Relaxed structures from a DFT study of interstitial Li at the coherent twin boundary on (111) in SiC (F-43m)

They can include metastable forms and reference structures, such as a clean host or a free molecule. Learned potentials proposed many of the starting structures, and made any amorphous part.

A guest at one site (C168LiSi168, charge +1), relaxed in r2SCAN:
337
Lattice="9.2414 -5.3355 0 0 10.671 0 0 0 35.2273" pbc="T T T"
Si 4.622 -2.668 0.002
Si 7.702 -2.668 0.002
Si 0.001 0 0.001
Si 3.081 0 0.002
Si 6.162 0 0.001
Si 1.541 2.667 0.002
Si 4.622 2.667 0.002
Si 7.702 2.667 0.002
Si 0.001 5.335 0.002
Si 3.081 5.335 0.001
Si 6.162 5.335 0.002
Si 1.541 8.003 0.002
C 4.621 -2.668 1.884
C 7.702 -2.668 1.884
C 0.001 0 1.884
C 3.081 0 1.884
C 6.162 0 1.884
C 1.541 2.667 1.884
C 4.621 2.667 1.884
C 7.702 2.667 1.884
C 0.001 5.335 1.884
C 3.081 5.335 1.884
C 6.162 5.335 1.884
C 1.541 8.003 1.884
Si 6.162 -3.557 2.513
Si 1.541 -0.889 2.513
Si 4.621 -0.889 2.513
Si 7.702 -0.89 2.513
Si 0.001 1.778 2.513
Si 3.081 1.778 2.514
Si 6.162 1.778 2.513
Si 1.541 4.446 2.513
Si 4.621 4.446 2.513
Si 7.702 4.446 2.513
Si 0.001 7.114 2.514
Si 3.081 7.114 2.513
C 6.161 -3.557 4.398
C 1.541 -0.889 4.398
C 4.621 -0.889 4.398
C 7.702 -0.889 4.398
C 0 1.778 4.398
C 3.081 1.778 4.398
C 6.161 1.778 4.398
C 1.541 4.446 4.398
C 4.621 4.446 4.398
C 7.702 4.446 4.398
C 0 7.114 4.398
C 3.081 7.114 4.398
Si 7.702 -4.447 5.025
Si 3.081 -1.779 5.025
Si 6.161 -1.779 5.025
Si 1.541 0.889 5.025
Si 4.621 0.889 5.025
Si 7.702 0.889 5.025
Si 0 3.557 5.025
Si 3.081 3.557 5.025
Si 6.161 3.557 5.025
Si 1.541 6.225 5.025
Si 4.621 6.225 5.025
Si 0 8.892 5.025
C 7.701 -4.446 6.911
C 3.081 -1.779 6.911
C 6.161 -1.779 6.911
C 1.54 0.889 6.911
C 4.621 0.889 6.911
C 7.701 0.889 6.911
C 0 3.557 6.911
C 3.081 3.557 6.911
C 6.161 3.557 6.911
C 1.54 6.225 6.911
C 4.621 6.225 6.911
C 0 8.892 6.911
Si 4.621 -2.668 7.541
Si 7.701 -2.668 7.541
Si 0 0 7.541
Si 3.081 0 7.541
Si 6.161 0 7.541
Si 1.54 2.668 7.541
Si 4.621 2.668 7.541
Si 7.701 2.668 7.541
Si 0 5.335 7.541
Si 3.081 5.335 7.541
Si 6.161 5.335 7.541
Si 1.54 8.003 7.541
C 4.62 -2.668 9.434
C 7.701 -2.668 9.434
C 0 0 9.434
C 3.08 0 9.434
C 6.161 0 9.434
C 1.54 2.668 9.434
C 4.62 2.668 9.434
C 7.701 2.668 9.434
C 0 5.335 9.434
C 3.08 5.335 9.434
C 6.161 5.335 9.434
C 1.54 8.003 9.434
Si 7.701 -4.446 10.056
Si 3.08 -1.779 10.056
Si 6.161 -1.779 10.056
Si 1.54 0.889 10.056
Si 4.62 0.889 10.056
Si 7.701 0.889 10.056
Si 0 3.557 10.056
Si 3.08 3.557 10.056
Si 6.161 3.557 10.056
Si 1.54 6.225 10.056
Si 4.62 6.225 10.056
Si 0 8.892 10.056
C 7.701 -4.446 11.946
C 3.08 -1.779 11.946
C 6.16 -1.778 11.946
C 1.54 0.889 11.946
C 4.62 0.889 11.946
C 7.7 0.889 11.946
C -0.001 3.557 11.946
C 3.08 3.557 11.946
C 6.16 3.557 11.946
C 1.54 6.225 11.946
C 4.62 6.225 11.946
C -0.001 8.893 11.946
Si 6.16 -3.557 12.568
Si 1.54 -0.889 12.568
Si 4.62 -0.889 12.568
Si 7.7 -0.889 12.568
Si -0.001 1.778 12.568
Si 3.08 1.778 12.568
Si 6.16 1.778 12.568
Si 1.54 4.446 12.568
Si 4.62 4.446 12.568
Si 7.701 4.446 12.568
Si -0.001 7.114 12.568
Si 3.08 7.114 12.568
C 6.16 -3.557 14.46
C 1.54 -0.889 14.46
C 4.62 -0.889 14.46
C 7.7 -0.889 14.46
C -0.001 1.779 14.46
C 3.08 1.779 14.46
C 6.16 1.779 14.46
C 1.54 4.446 14.46
C 4.62 4.446 14.46
C 7.7 4.446 14.46
C -0.001 7.114 14.46
C 3.08 7.114 14.46
Si 4.62 -2.668 15.08
Si 7.7 -2.668 15.08
Si -0.001 0 15.081
Si 3.08 0 15.081
Si 6.16 0 15.081
Si 1.539 2.668 15.081
Si 4.62 2.668 15.081
Si 7.7 2.668 15.08
Si -0.001 5.336 15.08
Si 3.08 5.335 15.081
Si 6.16 5.336 15.08
Si 1.539 8.003 15.08
C 9.24 -5.336 16.975
C 4.62 -2.667 16.974
C 7.701 -2.668 16.974
C 3.08 0 16.975
C 6.16 0 16.975
C 1.539 2.668 16.975
C 4.62 2.668 16.975
C 7.7 2.667 16.974
C 0 5.335 16.974
C 3.08 5.336 16.975
C 6.159 5.335 16.974
C 1.539 8.004 16.974
Si 6.161 -1.779 17.593
Si 9.24 -1.778 17.593
Si 1.539 0.889 17.594
Si 4.62 0.889 17.594
Si 7.701 0.889 17.593
Si 3.08 3.557 17.594
Si 6.161 3.557 17.593
Si 9.239 3.556 17.593
Si 1.539 6.226 17.593
Si 4.62 6.226 17.593
Si 7.699 6.224 17.593
Si 3.08 8.892 17.593
C 3.08 -1.779 19.489
C 6.163 -1.78 19.487
C 9.24 -1.778 19.489
C 1.539 0.889 19.492
C 4.621 0.889 19.492
C 7.703 0.888 19.487
C 3.08 3.558 19.492
C 6.161 3.557 19.489
C 9.238 3.556 19.487
C 1.54 6.228 19.487
C 4.62 6.228 19.487
C 7.698 6.223 19.487
Si 6.16 -3.557 20.11
Si 9.234 -3.558 20.102
Si 4.624 -0.894 20.102
Si 7.7 -0.889 20.111
Si 3.08 1.779 20.102
Si 6.167 1.777 20.102
Si 7.7 4.446 20.111
Si 1.537 4.452 20.102
Si 4.622 4.452 20.102
Si -0.001 7.114 20.11
Si 3.08 7.114 20.111
Si 1.535 9.777 20.102
C 6.16 -3.557 22.005
C 9.224 -3.56 21.998
C 4.631 -0.902 21.998
C 7.699 -0.889 22.007
C 3.08 1.778 22.005
C 6.177 1.776 21.998
C 7.702 4.447 22.007
C 1.534 4.462 21.998
C 4.626 4.462 21.998
C 0 7.114 22.005
C 3.08 7.113 22.007
C 1.529 9.769 21.998
Si 7.69 -2.665 22.634
Si 3.08 -0.068 22.586
Si 6.164 -0.002 22.633
Si 9.233 0.008 22.634
Si 1.481 2.702 22.586
Si 4.679 2.702 22.586
Si 7.711 2.67 22.634
Si 3.08 5.339 22.633
Si 6.168 5.343 22.634
Si 9.238 5.334 22.633
Si 1.537 7.993 22.634
Si 4.623 7.993 22.634
Li 3.08 1.778 23.896
C 4.623 -2.663 24.523
C 7.704 -2.672 24.523
C 3.08 -0.003 24.526
C 6.178 -0.01 24.525
C 1.538 2.669 24.526
C 4.623 2.669 24.526
C 7.698 2.663 24.523
C 0.006 5.335 24.523
C 6.155 5.335 24.523
C 9.224 5.326 24.524
C 3.08 5.355 24.524
C 1.538 8.008 24.523
Si 6.168 -1.786 25.166
Si 9.234 -1.774 25.166
Si 1.481 0.855 25.212
Si 4.679 0.855 25.212
Si 7.711 0.887 25.166
Si 9.235 3.549 25.166
Si 3.08 3.625 25.212
Si 6.168 3.561 25.166
Si 1.537 6.234 25.166
Si 4.624 6.234 25.166
Si 7.691 6.223 25.166
Si 3.08 8.884 25.166
C 3.081 -1.777 27.052
C 6.163 -1.779 27.054
C 1.535 0.886 27.073
C 4.627 0.886 27.073
C 7.703 0.888 27.054
C 0.001 3.556 27.052
C 3.081 3.564 27.073
C 6.16 3.556 27.052
C 9.24 3.556 27.054
C 1.541 6.227 27.054
C 4.621 6.227 27.054
C 7.7 6.223 27.054
Si 4.623 -2.667 27.689
Si 7.702 -2.67 27.689
Si 3.081 -0.006 27.697
Si 6.172 -0.006 27.7
Si 1.535 2.671 27.697
Si 4.627 2.671 27.697
Si 7.701 2.666 27.689
Si 0.002 5.336 27.689
Si 3.081 5.347 27.7
Si 6.16 5.336 27.689
Si 9.231 5.329 27.7
Si 1.539 8.004 27.689
C 4.621 -2.667 29.568
C 7.703 -2.668 29.568
C 3.081 -0.001 29.571
C 6.164 -0.002 29.574
C 1.54 2.668 29.571
C 4.622 2.668 29.571
C 7.701 2.667 29.568
C 0.001 5.335 29.568
C 3.081 5.338 29.574
C 6.161 5.335 29.568
C 9.239 5.334 29.574
C 1.541 8.004 29.568
Si 6.162 -3.557 30.203
Si 4.623 -0.89 30.206
Si 7.704 -0.891 30.206
Si -0.001 1.778 30.206
Si 3.081 1.778 30.206
Si 6.163 1.778 30.206
Si 1.541 4.448 30.206
Si 4.622 4.448 30.206
Si 7.699 4.445 30.206
Si 0.001 7.114 30.203
Si 3.081 7.117 30.206
Si 1.54 9.781 30.206
C 6.162 -3.557 32.083
C 1.541 -0.89 32.084
C 4.622 -0.89 32.084
C 7.703 -0.89 32.085
C 0.001 1.778 32.084
C 3.081 1.778 32.084
C 6.162 1.778 32.084
C 1.541 4.446 32.084
C 4.622 4.446 32.084
C 7.701 4.445 32.085
C 0.001 7.114 32.083
C 3.081 7.115 32.085
Si 7.702 -4.447 32.717
Si 3.081 -1.778 32.718
Si 6.162 -1.779 32.717
Si 1.541 0.889 32.717
Si 4.622 0.889 32.717
Si 7.703 0.889 32.717
Si 0.001 3.557 32.718
Si 3.081 3.557 32.717
Si 6.161 3.557 32.718
Si 1.541 6.225 32.717
Si 4.622 6.225 32.717
Si 0 8.892 32.717
C 7.702 -4.447 34.598
C 3.081 -1.779 34.598
C 6.162 -1.779 34.598
C 1.541 0.889 34.598
C 4.622 0.889 34.598
C 7.702 0.889 34.598
C 0.001 3.557 34.598
C 3.081 3.557 34.598
C 6.162 3.557 34.598
C 1.541 6.225 34.598
C 4.622 6.225 34.598
C 0.001 8.892 34.598

A guest at one site (C168LiSi168, charge +1), relaxed in r2SCAN:
337
Lattice="9.2414 -5.3355 0 0 10.671 0 0 0 35.2273" pbc="T T T"
Si 4.621 -2.668 -0.001
Si 7.702 -2.668 -0.001
Si 0 0 -0.001
Si 3.081 0 -0.001
Si 6.161 0 -0.001
Si 1.541 2.668 -0.001
Si 4.621 2.668 -0.001
Si 7.702 2.668 -0.001
Si 0 5.335 -0.001
Si 3.081 5.335 -0.001
Si 6.161 5.335 -0.001
Si 1.541 8.003 -0.001
C 4.621 -2.668 1.883
C 7.701 -2.668 1.883
C 0 0 1.883
C 3.081 0 1.883
C 6.161 0 1.883
C 1.541 2.668 1.883
C 4.621 2.668 1.883
C 7.702 2.668 1.883
C 0 5.335 1.883
C 3.081 5.335 1.883
C 6.161 5.335 1.883
C 1.541 8.003 1.883
Si 6.161 -3.557 2.511
Si 1.541 -0.889 2.511
Si 4.621 -0.889 2.511
Si 7.701 -0.889 2.511
Si 0 1.778 2.511
Si 3.081 1.778 2.51
Si 6.161 1.778 2.511
Si 1.541 4.446 2.511
Si 4.621 4.446 2.511
Si 7.702 4.446 2.511
Si 0 7.114 2.511
Si 3.081 7.114 2.511
C 6.161 -3.557 4.397
C 1.54 -0.889 4.397
C 4.621 -0.889 4.397
C 7.701 -0.889 4.397
C 0 1.778 4.397
C 3.081 1.778 4.397
C 6.161 1.778 4.397
C 1.54 4.446 4.397
C 4.621 4.446 4.397
C 7.701 4.446 4.397
C 0 7.114 4.397
C 3.081 7.114 4.397
Si 7.701 -4.446 5.022
Si 3.081 -1.779 5.022
Si 6.161 -1.779 5.022
Si 1.54 0.889 5.022
Si 4.621 0.889 5.022
Si 7.701 0.889 5.022
Si 0 3.557 5.022
Si 3.081 3.557 5.022
Si 6.161 3.557 5.022
Si 1.54 6.225 5.022
Si 4.621 6.225 5.022
Si 0 8.892 5.022
C 7.701 -4.446 6.91
C 3.08 -1.779 6.91
C 6.161 -1.779 6.91
C 1.54 0.889 6.91
C 4.621 0.889 6.91
C 7.701 0.889 6.91
C 0 3.557 6.91
C 3.08 3.557 6.91
C 6.161 3.557 6.91
C 1.54 6.225 6.91
C 4.621 6.225 6.91
C 0 8.892 6.91
Si 4.621 -2.668 7.538
Si 7.701 -2.668 7.538
Si 0 0 7.538
Si 3.08 0 7.538
Si 6.161 0 7.538
Si 1.54 2.668 7.538
Si 4.621 2.668 7.538
Si 7.701 2.668 7.538
Si 0 5.335 7.538
Si 3.08 5.335 7.538
Si 6.161 5.335 7.538
Si 1.54 8.003 7.538
C 4.62 -2.668 9.433
C 7.701 -2.668 9.433
C 0 0 9.433
C 3.08 0 9.433
C 6.161 0 9.433
C 1.54 2.668 9.433
C 4.62 2.668 9.433
C 7.701 2.668 9.433
C 0 5.335 9.433
C 3.08 5.335 9.433
C 6.161 5.336 9.433
C 1.54 8.003 9.433
Si 7.701 -4.446 10.053
Si 3.08 -1.778 10.053
Si 6.161 -1.778 10.053
Si 1.54 0.889 10.053
Si 4.62 0.889 10.053
Si 7.701 0.889 10.053
Si 0 3.557 10.053
Si 3.08 3.557 10.053
Si 6.161 3.557 10.053
Si 1.54 6.225 10.053
Si 4.62 6.225 10.053
Si 0 8.893 10.053
C 7.701 -4.446 11.945
C 3.08 -1.778 11.945
C 6.16 -1.778 11.945
C 1.54 0.889 11.945
C 4.62 0.889 11.945
C 7.701 0.889 11.944
C 0 3.557 11.945
C 3.08 3.557 11.945
C 6.161 3.557 11.945
C 1.54 6.225 11.945
C 4.62 6.225 11.944
C 0 8.893 11.945
Si 6.161 -3.557 12.565
Si 1.54 -0.889 12.566
Si 4.62 -0.889 12.566
Si 7.701 -0.889 12.565
Si 0 1.779 12.566
Si 3.08 1.779 12.566
Si 6.16 1.778 12.565
Si 1.54 4.446 12.566
Si 4.62 4.446 12.565
Si 7.701 4.446 12.566
Si -0.001 7.114 12.565
Si 3.08 7.114 12.565
C 6.161 -3.557 14.458
C 1.54 -0.889 14.46
C 4.62 -0.889 14.46
C 7.701 -0.889 14.458
C 0 1.779 14.46
C 3.08 1.779 14.46
C 6.16 1.778 14.458
C 1.54 4.447 14.46
C 4.619 4.446 14.458
C 7.7 4.446 14.46
C -0.001 7.115 14.458
C 3.08 7.115 14.458
Si 4.621 -2.668 15.077
Si 7.7 -2.667 15.078
Si -0.001 0 15.078
Si 3.08 0 15.078
Si 6.162 -0.001 15.077
Si 1.54 2.668 15.078
Si 4.621 2.668 15.078
Si 7.699 2.667 15.077
Si -0.001 5.337 15.077
Si 3.08 5.337 15.077
Si 6.159 5.335 15.077
Si 1.54 8.003 15.078
C 4.623 -2.669 16.972
C 7.7 -2.667 16.974
C 3.081 0 16.977
C 6.163 -0.001 16.972
C 1.54 2.669 16.977
C 4.62 2.668 16.974
C 7.698 2.667 16.972
C 0 5.339 16.972
C 3.08 5.339 16.972
C 6.158 5.334 16.972
C 9.24 5.335 16.977
C 1.54 8.003 16.974
Si 6.16 -1.778 17.595
Si 9.239 -1.772 17.586
Si 1.54 0.889 17.587
Si 4.627 0.888 17.586
Si 7.701 0.889 17.595
Si 3.082 3.563 17.586
Si 6.16 3.557 17.595
Si 9.236 3.552 17.586
Si 1.54 6.225 17.595
Si 4.62 6.225 17.595
Si 7.694 6.224 17.586
Si 3.084 8.888 17.586
C 6.159 -1.778 19.492
C 9.235 -1.762 19.482
C 1.54 0.889 19.489
C 4.637 0.887 19.482
C 7.701 0.889 19.49
C 9.23 3.544 19.482
C 3.086 3.573 19.482
C 6.161 3.558 19.492
C 1.54 6.224 19.492
C 4.62 6.225 19.49
C 7.684 6.222 19.482
C 3.091 8.88 19.482
Si 9.182 -3.523 20.071
Si 4.624 -0.891 20.118
Si 7.693 -0.881 20.119
Si 3.139 1.813 20.071
Si 6.171 1.781 20.119
Si 9.238 1.768 20.119
Si 7.697 4.445 20.118
Si 1.54 4.45 20.118
Si 4.628 4.454 20.119
Si 3.083 7.104 20.119
Si 6.15 7.117 20.119
Si 1.54 9.714 20.071
Li 1.54 0.89 21.38
C 9.238 -3.555 22.012
C 4.638 -0.899 22.01
C 7.706 -0.89 22.009
C 3.083 1.78 22.012
C 6.157 1.774 22.009
C 9.239 1.784 22.009
C 4.615 4.446 22.009
C 7.683 4.436 22.01
C 1.54 4.467 22.01
C 3.082 7.119 22.009
C 6.164 7.11 22.009
C 1.54 9.779 22.012
Si 7.693 -2.663 22.647
Si 6.171 -0.001 22.646
Si 9.237 0.01 22.646
Si 4.628 2.672 22.647
Si 7.695 2.659 22.646
Si 3.084 5.345 22.646
Si 6.15 5.335 22.646
Si 1.54 7.995 22.647
Si 4.626 7.995 22.646
Si 3.139 -0.034 22.692
Si 1.54 2.737 22.692
Si 9.182 5.301 22.692
C 4.622 -2.669 24.528
C 7.702 -2.668 24.528
C 3.086 -0.003 24.546
C 6.162 0 24.528
C 1.54 2.675 24.546
C 4.619 2.667 24.528
C 7.7 2.667 24.528
C -0.001 5.337 24.528
C 3.081 5.337 24.528
C 6.159 5.335 24.528
C 9.235 5.332 24.546
C 1.54 8.005 24.528
Si 6.16 -1.778 25.169
Si 9.235 -1.772 25.177
Si 1.54 0.889 25.174
Si 4.629 0.892 25.177
Si 7.701 0.889 25.17
Si 9.239 3.548 25.177
Si 3.087 3.563 25.177
Si 6.161 3.557 25.169
Si 1.54 6.225 25.169
Si 4.621 6.225 25.17
Si 7.692 6.227 25.177
Si 3.083 8.884 25.177
C 7.7 -4.445 27.059
C 6.161 -1.778 27.055
C 9.24 -1.777 27.059
C 1.54 0.889 27.055
C 4.622 0.89 27.059
C 7.701 0.889 27.055
C 3.082 3.558 27.059
C 6.161 3.557 27.055
C 1.54 6.225 27.055
C 4.621 6.225 27.055
C 0 8.891 27.059
C 3.081 8.891 27.059
Si 4.622 -2.669 27.69
Si 7.7 -2.667 27.691
Si -0.001 0 27.69
Si 3.082 0 27.69
Si 6.162 0 27.69
Si 1.54 2.669 27.69
Si 4.622 2.669 27.691
Si 7.7 2.667 27.69
Si 0 5.337 27.69
Si 3.081 5.337 27.69
Si 6.16 5.335 27.69
Si 1.54 8.002 27.691
C 4.621 -2.668 29.569
C 7.701 -2.668 29.57
C 0 0 29.568
C 3.081 0 29.568
C 6.162 0 29.569
C 1.54 2.668 29.568
C 4.621 2.668 29.57
C 7.701 2.668 29.569
C 0 5.336 29.569
C 3.081 5.336 29.569
C 6.161 5.335 29.569
C 1.54 8.003 29.57
Si 6.161 -3.557 30.202
Si 1.541 -0.889 30.202
Si 4.621 -0.889 30.202
Si 7.702 -0.889 30.202
Si 0 1.779 30.202
Si 3.081 1.779 30.202
Si 6.161 1.778 30.202
Si 1.541 4.447 30.202
Si 4.621 4.446 30.202
Si 7.701 4.446 30.202
Si 0 7.114 30.202
Si 3.081 7.114 30.202
C 6.161 -3.557 32.083
C 1.541 -0.889 32.083
C 4.621 -0.889 32.083
C 7.702 -0.889 32.083
C 0 1.778 32.083
C 3.081 1.778 32.083
C 6.161 1.778 32.083
C 1.541 4.446 32.083
C 4.621 4.446 32.083
C 7.702 4.446 32.083
C 0 7.114 32.083
C 3.081 7.114 32.083
Si 7.702 -4.446 32.714
Si 3.081 -1.779 32.714
Si 6.161 -1.779 32.714
Si 1.541 0.889 32.714
Si 4.621 0.889 32.714
Si 7.702 0.889 32.714
Si 0 3.557 32.714
Si 3.081 3.557 32.714
Si 6.161 3.557 32.714
Si 1.541 6.225 32.714
Si 4.621 6.225 32.714
Si 0 8.893 32.714
C 7.702 -4.446 34.596
C 3.081 -1.779 34.596
C 6.161 -1.779 34.597
C 1.541 0.889 34.596
C 4.621 0.889 34.596
C 7.702 0.889 34.597
C 0 3.557 34.596
C 3.081 3.557 34.596
C 6.161 3.557 34.597
C 1.541 6.225 34.597
C 4.621 6.225 34.597
C 0 8.892 34.596
